Relaxed crystal structures

BaCdOSe (P63mc), relaxed in r2SCAN:
{"group": "P6_3mc", "cell": {"a": 4.308, "c": 12.674}, "sites": [["Ba", "2b", "1/3", "2/3", 0], ["Cd", "2a", 0, 0, 0.2224], ["O", "2a", 0, 0, 0.0547], ["Se", "2b", "1/3", "2/3", 0.3019]]}

BaCdOSe (Cmcm), relaxed in r2SCAN:
{"group": "Cmcm", "cell": {"a": 4.257, "b": 13.685, "c": 6.38}, "sites": [["Ba", "4c", 0, 0.4045, 0.25], ["Cd", "4c", 0, 0.1097, 0.25], ["Se", "4c", 0, 0.7138, 0.25], ["O", "4a", 0, 0, 0]]}

Hg2CdTe2Se (Cmc21), relaxed in r2SCAN:
{"group": "Cmc2_1", "cell": {"a": 13.633, "b": 7.857, "c": 7.453}, "sites": [["Hg", "8b", 0.1616, 0.1738, 0], ["Cd", "4a", 0, 0.3507, 0.4751], ["Te", "8b", 0.163, 0.1696, 0.6182], ["Se", "4a", 0, 0.3388, 0.1174]]}

Hg2CdTe2Se (Imm2), relaxed in r2SCAN:
{"group": "Imm2", "cell": {"a": 4.552, "b": 13.649, "c": 6.423}, "sites": [["Cd", "2a", 0, 0, 0], ["Hg", "4d", 0, 0.34, 0.0322], ["Te", "4d", 0, 0.1646, 0.271], ["Se", "2b", 0, 0.5, 0.2779]]}

Mg2Cd3TeS4 (C2), relaxed in r2SCAN:
{"group": "C2", "cell": {"a": 13.293, "b": 5.946, "c": 9.379, "beta": 135.32}, "sites": [["Te", "2a", 0, 0, 0], ["Cd", "2b", 0, 0.2659, 0.5], ["Cd", "4c", 0.2085, 0.2927, 0.3151], ["Mg", "4c", 0.1117, 0.7412, 0.8942], ["S", "4c", 0.406, 0.0257, 0.602], ["S", "4c", 0.1967, 0.0155, 0.8029]]}
